Relaxed structures: P212121 As2O5(100) on Pm-3m BaSnO3(100)

1 cell of As2O5(100) on 4 of BaSnO3(100), with [001] along [010]; the film is strained by −2.7% and −4.7% in the plane and +3.2% along its normal. The learned potential PET-MAD placed the film on the substrate, for up to three pairs of terminations. DFT then relaxed up to 6 Å on each side of the interface, with the rest of the substrate held and the rest of the film rigid, and the same atoms of each slab alone.

The interface (32 As, 20 Ba, 140 O and 20 Sn atoms), relaxed in r2SCAN+rVV10:
212
Lattice="8.2465 0 0 0 8.2465 0 0 0 53.76" pbc="T T F"
Sn 2.06 2.06 6.571
O 4.122 2.059 6.553
Sn 6.183 2.06 6.571
O 8.245 2.059 6.553
O 2.064 4.122 6.553
O 6.187 4.122 6.553
Sn 2.06 6.184 6.571
O 4.122 6.182 6.553
Sn 6.183 6.184 6.571
O 8.245 6.182 6.553
O 2.064 8.245 6.553
O 6.187 8.245 6.553
Ba 4.122 4.12 8.544
Ba 8.245 4.12 8.544
Ba 4.122 8.243 8.544
Ba 8.245 8.243 8.544
O 2.062 2.061 8.598
O 6.185 2.061 8.598
O 2.062 6.184 8.598
O 6.185 6.184 8.598
O 0.001 2.061 10.654
Sn 2.062 2.06 10.659
O 4.124 2.061 10.654
Sn 6.186 2.06 10.659
O 2.064 4.122 10.654
O 6.187 4.122 10.654
O 0.001 6.184 10.654
Sn 2.062 6.183 10.659
O 4.124 6.184 10.654
Sn 6.186 6.183 10.659
O 2.064 8.245 10.654
O 6.187 8.245 10.654
Ba 0 0 12.714
Ba 4.123 0 12.714
O 2.062 2.062 12.714
O 6.185 2.062 12.714
Ba 0 4.123 12.714
Ba 4.123 4.123 12.714
O 2.062 6.185 12.714
O 6.185 6.185 12.714
O 2.062 0 14.776
O 6.185 0 14.776
O 0 2.062 14.776
Sn 2.062 2.062 14.776
O 4.123 2.062 14.776
Sn 6.185 2.062 14.776
O 2.062 4.123 14.776
O 6.185 4.123 14.776
O 0 6.185 14.776
Sn 2.062 6.185 14.776
O 4.123 6.185 14.776
Sn 6.185 6.185 14.776
Ba 0 0 16.837
Ba 4.123 0 16.837
O 2.062 2.062 16.837
O 6.185 2.062 16.837
Ba 0 4.123 16.837
Ba 4.123 4.123 16.837
O 2.062 6.185 16.837
O 6.185 6.185 16.837
O 2.062 0 18.899
O 6.185 0 18.899
O 0 2.062 18.899
Sn 2.062 2.062 18.899
O 4.123 2.062 18.899
Sn 6.185 2.062 18.899
O 2.062 4.123 18.899
O 6.185 4.123 18.899
O 0 6.185 18.899
Sn 2.062 6.185 18.899
O 4.123 6.185 18.899
Sn 6.185 6.185 18.899
O 6.165 2.074 20.926
Ba 4.117 4.134 20.945
O 2.048 6.256 20.936
O 2.082 2.001 20.983
Ba 0.016 4.133 20.958
O 6.208 6.162 20.982
Ba 0.024 8.232 20.971
Ba 4.105 8.232 20.958
O 2.091 4.127 22.792
Sn 6.199 2.046 22.93
O 4.136 6.162 22.931
O 0.006 6.161 23.001
Sn 2.064 6.162 22.993
O 2.068 0.012 23.074
O 6.202 0.036 23.081
Sn 2.054 2.09 23.072
O 8.2 2.056 23.091
Sn 6.202 6.163 23.062
O 4.192 2.042 23.182
O 6.186 4.049 23.151
O 2.02 2.395 25.027
O 2.099 6.046 25.004
O 6.159 6.177 25.05
Ba 4.083 8.05 25.002
Ba 4.041 4.176 25.056
Ba 0.088 4.23 25.21
Ba 0.124 8.112 25.154
O 6.416 2.061 25.639
O 2.176 0.3 26.855
As 6.003 1.858 27.245
O 4.758 0.768 27.426
O 5.38 3.47 27.747
O 7.441 7.761 27.707
As 2.725 0.976 28.227
O 7.307 1.951 28.319
O 3.206 2.631 28.39
O 8.182 4.694 28.847
As 8.032 0.352 29
O 1.243 1.348 29.186
O 3.365 8.042 29.309
As 4.603 3.288 29.36
O 0.9 7.144 29.529
O 5.567 4.614 30.04
O 5.164 1.898 30.158
As 7.349 4.482 30.203
O 3.253 3.767 30.416
O 7.197 0.379 30.549
As 2.169 7.573 30.586
O 7.598 2.906 30.881
O 3.453 6.404 31.02
O 2.661 0.793 31.471
As 6.426 1.732 31.523
O 7.44 5.579 31.521
As 3.159 4.87 31.69
O 1.518 4.614 31.937
O 1.194 7.261 32.03
O 5.311 0.43 32.275
O 5.687 3.055 32.533
As 3.722 0.714 32.805
As 0.489 5.84 32.785
O 7.617 1.417 32.886
O 4.068 4.828 33.079
O 3.324 2.299 33.271
O 7.51 6.86 33.584
O 8.178 4.382 33.726
As 7.79 0.218 34.038
As 4.641 3.297 33.986
O 3.567 7.77 33.975
O 1.693 6.077 34.146
O 1.194 0.472 34.355
O 5.662 4.526 34.822
O 5.213 1.927 34.963
As 7.305 4.334 35.161
As 2.188 7.442 35.176
O 3.339 3.627 35.251
O 6.919 0.232 35.479
O 7.661 2.737 35.633
O 3.461 6.411 35.976
O 2.791 0.641 36.123
As 6.325 1.73 36.379
As 3.178 4.805 36.427
O 7.408 5.503 36.358
O 1.027 7.199 36.534
O 1.528 4.552 36.745
O 5.309 0.497 37.216
O 5.755 3.103 37.354
As 3.667 0.689 37.556
O 7.627 1.394 37.643
As 0.537 5.83 37.566
O 4.047 4.795 37.87
O 3.308 2.287 38.024
O 7.51 6.86 38.366
O 8.178 4.382 38.508
As 7.79 0.218 38.82
As 4.641 3.297 38.769
O 3.567 7.77 38.758
O 1.693 6.077 38.928
O 1.194 0.472 39.137
O 5.662 4.526 39.605
O 5.213 1.927 39.745
As 7.305 4.334 39.943
O 3.339 3.627 40.033
As 2.188 7.442 39.959
O 6.919 0.232 40.261
O 7.661 2.737 40.415
O 3.461 6.411 40.758
O 2.756 0.67 40.905
O 7.362 5.62 41.045
As 6.347 1.687 41.146
As 3.129 4.797 41.214
O 1.46 4.657 41.42
O 1.036 7.258 41.359
O 5.281 0.429 41.936
O 5.773 3.009 42.164
As 3.654 0.657 42.31
O 7.76 1.358 42.305
As 0.396 5.911 42.311
O 4.033 4.693 42.65
O 3.319 2.211 42.892
O 8.071 4.37 43.083
O 7.533 7.017 43.298
As 4.669 3.216 43.58
O 1.665 5.886 43.624
O 3.502 7.793 43.578
As 7.743 0.494 43.749
O 1.227 0.385 44.143
O 6.01 0.546 44.419
O 5.826 4.288 44.442
As 7.488 3.863 44.571
As 2.158 7.154 44.623
O 5.471 1.801 44.758
O 8.019 2.312 44.858
O 3.488 3.556 44.925
O 3.548 6.375 45.431
O 7.832 4.936 45.835
O 1.169 7.077 46.093
As 3.648 4.768 46.161
O 2.037 4.532 46.804
As 0.672 5.646 47.063
O 4.82 4.704 47.251

The strained slab of P212121 As2O5(100) alone (32 As and 80 O atoms), relaxed in r2SCAN+rVV10:
112
Lattice="8.2465 0 0 0 8.2465 0 0 0 34.56" pbc="T T F"
O 5.397 0.735 6.708
O 2.231 0.757 7.256
As 6.265 1.015 8.01
O 8.011 1.107 8.189
As 2.511 1.072 8.79
O 6.07 2.602 8.815
O 3.601 2.433 8.899
O 6.386 8.04 9.306
O 0.118 4.653 9.559
O 3.246 7.993 9.694
As 8.037 0.355 9.843
As 4.83 2.962 10.031
O 0.802 7.172 10.021
O 1.297 1.404 10.055
O 5.633 4.46 10.51
As 7.418 4.441 10.828
O 5.206 1.69 11.095
O 3.373 3.49 11.058
As 2.244 7.478 11.09
O 3.411 6.172 11.334
O 7.486 0.444 11.484
O 7.62 2.864 11.489
O 2.913 0.599 12.014
As 3.176 4.694 12.201
O 7.449 5.549 12.153
As 6.527 1.734 12.321
O 1.531 4.53 12.532
O 1.294 7.166 12.555
O 5.494 0.398 13.139
O 5.784 3.084 13.234
As 3.84 0.646 13.438
As 0.54 5.789 13.399
O 4.048 4.773 13.631
O 7.703 1.53 13.676
O 3.396 2.237 13.854
O 7.544 6.83 14.217
O 8.213 4.353 14.358
As 4.675 3.267 14.619
O 3.602 7.74 14.608
As 7.824 0.189 14.671
O 1.727 6.047 14.778
O 1.228 0.442 14.988
O 5.697 4.496 15.455
O 5.248 1.898 15.596
As 7.34 4.304 15.794
As 2.222 7.413 15.809
O 3.373 3.598 15.884
O 6.953 0.202 16.111
O 7.696 2.708 16.266
O 3.495 6.382 16.609
O 2.826 0.612 16.756
As 6.36 1.7 17.012
O 7.442 5.473 16.991
As 3.213 4.776 17.06
O 1.062 7.17 17.167
O 1.562 4.522 17.378
O 5.344 0.468 17.849
O 5.789 3.074 17.986
As 3.701 0.659 18.189
As 0.571 5.801 18.199
O 7.661 1.365 18.275
O 4.082 4.765 18.502
O 3.342 2.257 18.657
O 7.544 6.83 18.999
O 8.213 4.353 19.141
As 4.675 3.267 19.401
O 3.602 7.74 19.391
As 7.824 0.189 19.453
O 1.727 6.047 19.561
O 1.228 0.442 19.77
O 5.697 4.496 20.238
O 5.248 1.898 20.378
As 7.34 4.304 20.576
As 2.222 7.413 20.591
O 3.373 3.598 20.666
O 6.953 0.202 20.894
O 7.696 2.708 21.048
O 3.495 6.382 21.391
O 2.791 0.641 21.538
O 7.397 5.59 21.678
As 6.381 1.657 21.779
As 3.163 4.768 21.847
O 1.071 7.228 21.992
O 1.495 4.628 22.053
O 5.315 0.4 22.569
O 5.808 2.98 22.796
As 3.688 0.628 22.943
O 7.795 1.328 22.938
As 0.43 5.882 22.944
O 4.067 4.663 23.283
O 3.353 2.181 23.525
O 8.105 4.341 23.715
O 7.567 6.988 23.931
As 4.704 3.186 24.213
O 3.537 7.763 24.211
O 1.7 5.856 24.257
As 7.777 0.465 24.382
O 1.261 0.356 24.776
O 6.044 0.517 25.052
O 5.86 4.259 25.074
As 7.523 3.834 25.204
As 2.192 7.124 25.256
O 5.506 1.772 25.391
O 8.053 2.282 25.491
O 3.523 3.526 25.558
O 3.583 6.345 26.064
O 7.867 4.906 26.467
O 1.204 7.048 26.726
As 3.683 4.739 26.793
O 2.072 4.503 27.437
As 0.707 5.616 27.696
O 4.854 4.674 27.883

The interface (32 As, 20 Ba, 140 O and 20 Sn atoms), relaxed in r2SCAN+rVV10:
212
Lattice="8.2465 0 0 0 8.2465 0 0 0 53.76" pbc="T T F"
O 2.059 2.06 6.799
O 6.182 2.06 6.799
O 2.059 6.183 6.799
O 6.182 6.183 6.799
Ba 0.001 4.122 6.923
Ba 4.125 4.122 6.923
Ba 0.001 8.245 6.923
Ba 4.125 8.245 6.923
Sn 2.061 2.059 8.838
Sn 6.184 2.059 8.838
Sn 2.061 6.183 8.838
Sn 6.184 6.183 8.838
O 0 2.06 8.859
O 4.123 2.06 8.859
O 2.062 4.122 8.86
O 6.185 4.122 8.86
O 0 6.183 8.859
O 4.123 6.183 8.859
O 2.062 8.245 8.86
O 6.185 8.245 8.86
O 2.061 2.062 10.909
O 6.184 2.062 10.909
Ba 4.121 4.12 10.938
Ba 8.244 4.12 10.938
O 2.061 6.185 10.909
O 6.184 6.185 10.909
Ba 4.121 8.244 10.938
Ba 8.244 8.244 10.938
O 2.062 0 12.972
O 6.185 0 12.972
O 0 2.062 12.972
Sn 2.062 2.062 12.972
O 4.123 2.062 12.972
Sn 6.185 2.062 12.972
O 2.062 4.123 12.972
O 6.185 4.123 12.972
O 0 6.185 12.972
Sn 2.062 6.185 12.972
O 4.123 6.185 12.972
Sn 6.185 6.185 12.972
Ba 0 0 15.034
Ba 4.123 0 15.034
O 2.062 2.062 15.034
O 6.185 2.062 15.034
Ba 0 4.123 15.034
Ba 4.123 4.123 15.034
O 2.062 6.185 15.034
O 6.185 6.185 15.034
O 2.062 0 17.095
O 6.185 0 17.095
O 0 2.062 17.095
Sn 2.062 2.062 17.095
O 4.123 2.062 17.095
Sn 6.185 2.062 17.095
O 2.062 4.123 17.095
O 6.185 4.123 17.095
O 0 6.185 17.095
Sn 2.062 6.185 17.095
O 4.123 6.185 17.095
Sn 6.185 6.185 17.095
Ba 0 0 19.157
Ba 4.123 0 19.157
O 2.062 2.062 19.157
O 6.185 2.062 19.157
Ba 0 4.123 19.157
Ba 4.123 4.123 19.157
O 2.062 6.185 19.157
O 6.185 6.185 19.157
Sn 2.053 2.054 21.208
O 4.116 2.064 21.184
Sn 6.178 2.057 21.217
O 8.238 2.063 21.18
O 2.057 4.122 21.189
O 6.179 4.128 21.225
Sn 2.058 6.184 21.24
O 4.122 6.181 21.208
Sn 6.185 6.19 21.227
O 8.245 6.182 21.196
O 2.061 8.239 21.194
O 6.178 8.243 21.165
O 2.027 2.034 23.242
O 6.167 1.981 23.25
Ba 4.083 4.148 23.272
Ba 0.019 4.153 23.296
O 2.051 6.175 23.321
O 6.209 6.275 23.284
Ba 0.008 8.214 23.319
Ba 4.102 8.21 23.316
O 6.162 4.152 24.961
O 4.07 2.055 25.176
O 8.228 2.062 25.218
O 4.113 6.176 25.203
O 6.218 0.017 25.28
Sn 2.046 2.04 25.271
Sn 6.133 2.095 25.302
O 2.029 4.073 25.307
O 0.042 6.198 25.305
Sn 6.185 6.194 25.401
O 2.024 8.242 25.374
Sn 2.097 6.146 25.549
O 6.079 2.684 27.253
O 6.192 5.607 27.363
O 2.218 6.012 27.658
O 4.669 8.065 27.86
As 0.426 1.317 28.042
As 5.64 4.146 27.961
O 3.92 4.146 28.073
O 7.46 0.047 28.315
As 5.822 0.145 28.94
As 2.891 5.301 29.039
O 1.72 0.704 29.148
O 8.162 2.615 29.063
O 6.253 4.186 29.535
O 5.672 1.699 29.658
O 2.224 3.871 29.884
O 1.625 6.273 30.029
O 4.13 5.636 30.229
O 6.024 7.324 30.274
As 6.941 2.744 30.375
As 1.951 7.878 30.414
O 3.602 8.168 30.647
O 7.987 4.038 31.185
O 7.623 1.385 31.291
As 1.399 3.86 31.405
As 4.683 6.942 31.416
O 5.723 2.991 31.708
O 1.11 7.995 31.843
O 1.789 2.269 31.87
O 5.92 5.842 32.165
O 5.192 0.135 32.438
O 1.612 5.009 32.6
As 0.485 1.245 32.676
As 5.581 4.288 32.741
O 3.492 6.662 32.781
O 3.928 4.086 33.034
O 7.722 0.015 33.507
O 8.168 2.621 33.645
As 6.08 0.206 33.848
O 1.793 0.911 33.934
As 2.95 5.347 33.857
O 6.46 4.312 34.161
O 5.721 1.804 34.316
O 1.676 6.377 34.658
O 2.345 3.9 34.799
O 5.98 7.287 35.049
As 7.054 2.814 35.06
As 1.956 7.982 35.111
O 4.106 5.594 35.219
O 3.607 8.236 35.429
O 8.075 4.043 35.896
O 7.626 1.444 36.037
As 1.472 3.851 36.235
As 4.601 6.959 36.25
O 5.752 3.144 36.325
O 1.085 7.995 36.553
O 1.828 2.254 36.707
O 5.874 5.929 37.05
O 5.204 0.158 37.197
O 1.575 5.02 37.432
As 0.492 1.247 37.453
As 5.591 4.322 37.501
O 3.44 6.717 37.608
O 3.941 4.069 37.819
O 7.722 0.015 38.289
O 8.168 2.621 38.428
As 6.08 0.206 38.63
As 2.95 5.347 38.64
O 1.793 0.911 38.716
O 6.46 4.312 38.943
O 5.721 1.804 39.098
O 1.676 6.377 39.44
O 2.345 3.9 39.582
As 7.054 2.814 39.842
O 5.98 7.287 39.832
As 1.956 7.982 39.894
O 4.106 5.594 40.002
O 3.607 8.236 40.211
O 8.075 4.043 40.679
O 7.651 1.437 40.817
As 1.471 3.834 40.996
As 4.595 6.976 41.041
O 5.737 3.08 41.15
O 1.081 7.973 41.333
O 1.835 2.229 41.447
O 5.872 5.919 41.821
O 5.183 0.228 42.066
O 1.508 5.079 42.11
As 0.548 1.204 42.226
As 5.413 4.33 42.194
O 3.417 6.741 42.348
O 3.773 4.113 42.456
O 8.19 2.728 43.04
O 7.704 0.075 43.122
As 2.793 5.389 43.374
As 6.068 0.293 43.492
O 1.766 0.931 43.543
O 6.151 4.278 43.725
O 1.562 6.434 44.117
O 5.86 1.866 44.154
O 2.172 3.949 44.327
As 7.223 3.083 44.391
O 4.053 5.582 44.628
O 5.905 7.419 44.722
As 1.717 8.009 44.828
O 7.931 4.546 45.15
O 3.42 8.177 45.196
O 7.748 2.133 45.824
As 1.276 4.221 45.772
As 4.482 6.84 45.752
O 0.693 8.065 46.056
O 0.841 2.519 46.224
O 1.962 5.073 46.945

The strained slab of P212121 As2O5(100) alone (32 As and 80 O atoms), relaxed in r2SCAN+rVV10:
112
Lattice="8.2465 0 0 0 8.2465 0 0 0 33.6" pbc="T T F"
O 6.046 3.107 6.74
O 4.934 5.667 7.432
O 4.8 0.128 7.615
As 0.327 1.337 7.921
As 5.37 3.975 7.905
O 3.635 6.1 7.934
O 7.516 0.005 8.475
O 3.785 3.625 8.534
As 5.81 0.169 8.853
O 1.737 0.781 8.975
O 8.117 2.628 8.987
As 3.079 5.09 9.295
O 6.255 4.246 9.361
O 1.706 6.313 9.539
O 5.661 1.744 9.56
O 1.989 3.895 9.949
O 5.859 7.237 10.135
As 1.93 7.89 10.189
As 6.894 2.794 10.285
O 3.567 8.096 10.551
O 4.036 5.42 10.656
O 7.876 4.083 11.18
O 7.566 1.428 11.254
As 4.649 6.952 11.447
As 1.261 3.848 11.481
O 5.638 3.068 11.59
O 1.064 7.959 11.63
O 1.742 2.269 11.872
O 5.932 5.921 12.233
O 5.195 0.173 12.357
O 1.588 5.079 12.544
As 0.448 1.21 12.606
As 5.563 4.323 12.689
O 3.49 6.718 12.834
O 3.914 4.085 13.02
O 7.7 -0.001 13.459
O 8.146 2.606 13.597
As 6.058 0.191 13.8
As 2.928 5.332 13.809
O 1.771 0.896 13.886
O 6.438 4.297 14.113
O 5.699 1.789 14.268
O 1.654 6.362 14.609
O 2.323 3.885 14.751
As 7.032 2.799 15.012
O 5.958 7.272 15.001
As 1.934 7.967 15.063
O 4.084 5.579 15.171
O 3.585 8.22 15.38
O 8.053 4.028 15.848
O 7.604 1.429 15.989
As 1.45 3.836 16.187
As 4.579 6.944 16.202
O 5.729 3.129 16.277
O 1.063 7.98 16.504
O 1.806 2.239 16.658
O 5.852 5.914 17.002
O 5.182 0.143 17.149
As 0.47 1.232 17.404
O 1.552 5.005 17.384
As 5.569 4.307 17.453
O 3.418 6.702 17.56
O 3.918 4.054 17.77
O 7.7 -0.001 18.241
O 8.146 2.606 18.379
As 6.058 0.191 18.582
As 2.928 5.332 18.591
O 1.771 0.896 18.668
O 6.438 4.297 18.895
O 5.699 1.789 19.05
O 1.654 6.362 19.392
O 2.323 3.885 19.534
As 7.032 2.799 19.794
O 5.958 7.272 19.783
As 1.934 7.967 19.846
O 4.084 5.579 19.953
O 3.585 8.22 20.163
O 8.053 4.028 20.63
O 7.629 1.422 20.768
As 1.449 3.819 20.948
As 4.573 6.96 20.993
O 5.714 3.065 21.102
O 1.059 7.958 21.285
O 1.813 2.214 21.398
O 5.85 5.904 21.772
O 5.161 0.212 22.018
As 5.391 4.315 22.146
O 1.486 5.064 22.062
As 0.526 1.189 22.178
O 3.394 6.726 22.299
O 3.751 4.098 22.408
O 8.167 2.713 22.992
O 7.681 0.06 23.074
As 2.771 5.374 23.326
As 6.046 0.278 23.444
O 1.743 0.915 23.494
O 6.129 4.263 23.677
O 5.838 1.851 24.105
O 1.54 6.418 24.069
As 7.2 3.068 24.343
O 2.15 3.933 24.278
O 4.031 5.567 24.579
O 5.883 7.404 24.674
As 1.695 7.994 24.78
O 7.908 4.531 25.102
O 3.398 8.162 25.148
As 1.254 4.206 25.724
As 4.46 6.825 25.703
O 7.726 2.118 25.776
O 0.67 8.05 26.008
O 0.819 2.504 26.176
O 1.94 5.058 26.897

The interface (32 As, 20 Ba, 140 O and 20 Sn atoms), relaxed in r2SCAN+rVV10:
212
Lattice="8.2465 0 0 0 8.2465 0 0 0 53.76" pbc="T T F"
Sn 2.06 2.06 6.747
O 4.122 2.059 6.729
Sn 6.183 2.06 6.747
O 8.245 2.059 6.729
O 2.064 4.122 6.729
O 6.187 4.122 6.729
Sn 2.06 6.184 6.747
O 4.122 6.182 6.729
Sn 6.183 6.184 6.747
O 8.245 6.182 6.729
O 2.064 8.245 6.729
O 6.187 8.245 6.729
Ba 4.122 4.12 8.72
Ba 8.245 4.12 8.72
Ba 4.122 8.243 8.72
Ba 8.245 8.243 8.72
O 2.062 2.061 8.774
O 6.185 2.061 8.774
O 2.062 6.184 8.774
O 6.185 6.184 8.774
O 0.001 2.061 10.83
Sn 2.062 2.06 10.835
O 4.124 2.061 10.83
Sn 6.186 2.06 10.835
O 2.064 4.122 10.83
O 6.187 4.122 10.83
O 0.001 6.184 10.83
Sn 2.062 6.183 10.835
O 4.124 6.184 10.83
Sn 6.186 6.183 10.835
O 2.064 8.245 10.83
O 6.187 8.245 10.83
Ba 0 0 12.89
Ba 4.123 0 12.89
O 2.062 2.062 12.89
O 6.185 2.062 12.89
Ba 0 4.123 12.89
Ba 4.123 4.123 12.89
O 2.062 6.185 12.89
O 6.185 6.185 12.89
O 2.062 0 14.952
O 6.185 0 14.952
O 0 2.062 14.952
Sn 2.062 2.062 14.952
O 4.123 2.062 14.952
Sn 6.185 2.062 14.952
O 2.062 4.123 14.952
O 6.185 4.123 14.952
O 0 6.185 14.952
Sn 2.062 6.185 14.952
O 4.123 6.185 14.952
Sn 6.185 6.185 14.952
Ba 0 0 17.013
Ba 4.123 0 17.013
O 2.062 2.062 17.013
O 6.185 2.062 17.013
Ba 0 4.123 17.013
Ba 4.123 4.123 17.013
O 2.062 6.185 17.013
O 6.185 6.185 17.013
O 2.062 0 19.075
O 6.185 0 19.075
O 0 2.062 19.075
Sn 2.062 2.062 19.075
O 4.123 2.062 19.075
Sn 6.185 2.062 19.075
O 2.062 4.123 19.075
O 6.185 4.123 19.075
O 0 6.185 19.075
Sn 2.062 6.185 19.075
O 4.123 6.185 19.075
Sn 6.185 6.185 19.075
O 2.088 2.042 21.142
O 6.168 2.06 21.126
Ba 0.008 4.114 21.132
O 2.017 6.2 21.146
O 6.221 6.184 21.113
Ba 0.011 0.006 21.167
Ba 4.111 0.017 21.159
Ba 4.113 4.101 21.162
O 4.103 6.172 23.006
O 0.017 2.058 23.131
O 2.025 4.12 23.12
O 6.223 4.126 23.142
O 6.2 8.244 23.139
Sn 6.187 2.05 23.195
O 4.133 2.092 23.239
Sn 2.067 6.188 23.247
Sn 6.154 6.196 23.156
O 2.052 8.24 23.219
Sn 2.088 2.051 23.252
O 8.216 6.21 23.285
Ba 8.237 4.13 25.092
O 5.765 6.18 25.114
O 6.297 2.052 25.193
O 2.079 6.077 25.248
O 1.999 2.08 25.27
Ba 0.039 0.057 25.439
Ba 4.249 0.1 25.643
Ba 4.249 4.015 25.613
O 6.616 4.704 27.125
O 6.453 7.565 27.362
O 4.938 1.93 27.825
O 2.907 7.84 27.851
As 6.153 6.059 27.979
As 0.787 3.112 28.122
O 7.735 1.879 28.249
O 4.434 5.829 28.244
As 6.124 2.053 28.932
O 2.024 2.323 29.133
O 0.373 4.389 29.19
As 3.385 7.012 29.19
O 6.069 3.607 29.645
O 6.801 6.078 29.56
O 2.682 5.591 30.004
O 6.3 0.928 30.22
O 1.992 7.954 30.183
As 7.344 4.61 30.44
O 4.54 7.358 30.45
As 2.272 1.329 30.477
O 3.923 1.685 30.671
O 0.157 5.854 31.285
O 7.954 3.22 31.374
As 5.044 0.527 31.489
As 1.81 5.658 31.495
O 6.085 4.885 31.72
O 1.44 1.554 31.895
O 2.163 4.056 31.951
O 6.329 7.726 32.247
O 5.578 1.974 32.472
As 0.846 3.063 32.739
O 1.997 6.815 32.688
As 5.967 6.156 32.792
O 3.872 0.258 32.87
O 4.32 5.924 33.101
O 8.089 1.835 33.57
O 0.288 4.441 33.708
As 6.447 2.026 33.911
As 3.317 7.168 33.921
O 2.16 2.732 33.997
O 6.827 6.132 34.224
O 6.088 3.624 34.379
O 2.043 8.197 34.721
O 2.712 5.72 34.863
O 6.347 0.861 35.112
As 7.421 4.634 35.123
As 2.323 1.556 35.175
O 4.473 7.414 35.283
O 3.974 1.809 35.492
O 0.196 5.863 35.96
O 7.994 3.265 36.1
As 4.968 0.533 36.313
As 1.839 5.671 36.298
O 6.119 4.965 36.388
O 1.452 1.569 36.616
O 2.195 4.074 36.77
O 6.241 7.749 37.113
O 5.571 1.978 37.26
As 0.859 3.067 37.516
O 1.942 6.84 37.495
As 5.959 6.142 37.564
O 3.807 0.29 37.672
O 4.308 5.889 37.882
O 8.089 1.835 38.353
O 0.288 4.441 38.491
As 6.447 2.026 38.693
As 3.317 7.168 38.703
O 2.16 2.732 38.78
O 6.827 6.132 39.007
O 6.088 3.624 39.161
O 2.043 8.197 39.503
O 2.712 5.72 39.645
O 6.347 0.861 39.895
As 7.421 4.634 39.906
As 2.323 1.556 39.957
O 4.473 7.414 40.065
O 3.974 1.809 40.274
O 0.196 5.863 40.742
O 8.018 3.257 40.88
As 4.963 0.549 41.105
As 1.839 5.654 41.059
O 6.104 4.901 41.214
O 1.448 1.547 41.397
O 2.202 4.05 41.51
O 6.24 7.739 41.884
O 5.551 2.048 42.13
O 1.876 6.899 42.173
As 0.915 3.025 42.289
As 5.78 6.151 42.258
O 3.784 0.314 42.411
O 4.14 5.933 42.52
O 0.31 4.548 43.103
O 8.071 1.895 43.186
As 3.16 7.21 43.438
As 6.435 2.113 43.555
O 2.132 2.751 43.606
O 6.518 6.098 43.788
O 1.929 0.007 44.181
O 6.227 3.686 44.217
O 2.539 5.769 44.39
As 7.59 4.903 44.455
O 4.42 7.402 44.691
O 6.272 0.992 44.786
As 2.084 1.582 44.891
O 0.051 6.367 45.213
O 3.787 1.751 45.259
As 4.849 0.414 45.815
As 1.643 6.041 45.835
O 8.115 3.953 45.887
O 1.06 1.639 46.119
O 1.208 4.339 46.287
O 2.329 6.893 47.009
